Relaxed point defects in CdHfPt2As2 (I-42d)

Each is one defect in a periodic cell, named by the atoms that it adds and removes. Nearby atoms may have rearranged, and its site needn't be the most stable one. Unless it was free, the lattice is the bulk crystal's, which may come from another functional.

One Cd vacancy (As20Cd9Hf10Pt20), relaxed in r2SCAN:
59
Lattice="9.2735 3.0912 -6.2547 -3.0912 9.2735 -6.2547 -3.0912 9.2735 6.2547" pbc="T T T"
Cd 6.174 9.281 -9.393
Hf 3.107 12.362 -9.389
Pt 4.645 7.606 -7.815
Pt 1.544 10.927 -7.823
Pt 4.646 13.796 -7.821
Hf 6.205 6.168 -6.251
As -0.107 9.271 -6.272
Cd 3.069 9.276 -6.257
As 6.178 9.269 -6.273
Hf -0.014 12.342 -6.258
Cd 3.094 15.478 -6.253
As 3.091 6.182 -6.228
As 3.087 12.369 -6.237
As 3.088 18.655 -6.237
Pt 4.762 4.626 -4.699
Pt 1.42 7.738 -4.699
Pt 7.62 7.726 -4.686
Pt -1.462 10.795 -4.711
Pt 4.751 10.828 -4.688
Pt 1.424 13.902 -4.694
Pt 1.462 20.116 -4.711
As -3.091 9.274 -3.224
As 3.094 3.091 -3.149
As 0 6.18 -3.105
Cd 3.091 6.182 -3.127
As 6.183 6.185 -3.105
Hf -0.016 9.276 -3.134
As 3.089 9.274 -3.149
Hf 6.185 9.289 -3.12
Cd -3.083 12.357 -3.139
As -0.015 12.354 -3.117
Cd 3.099 12.373 -3.116
As 3.102 15.441 -3.138
As -3.102 15.471 -3.138
Hf 0 15.456 -3.127
As 0.015 18.558 -3.117
Pt 1.535 4.511 -1.556
Pt -1.554 7.842 -1.567
Pt 4.647 7.853 -1.556
Pt 1.547 10.711 -1.568
Pt -1.554 14.032 -1.561
Pt 4.66 13.993 -1.544
Pt -4.66 16.918 -1.544
As 0.003 2.984 0.018
Cd -0.003 6.161 0.002
As 3.091 6.182 -0.026
Hf -3.091 9.274 0
As 0.004 9.269 0.018
Hf 3.105 9.296 -0.003
As -3.087 12.369 -0.018
Cd 0.022 12.362 -0.002
As 3.199 12.368 -0.018
Hf -3.114 15.47 0.003
Pt 1.667 7.736 1.561
Pt -1.66 10.81 1.567
Pt -4.529 13.912 1.568
Cd -0.008 9.266 3.139
Hf -3.094 12.349 3.134
As -3.091 9.274 3.224
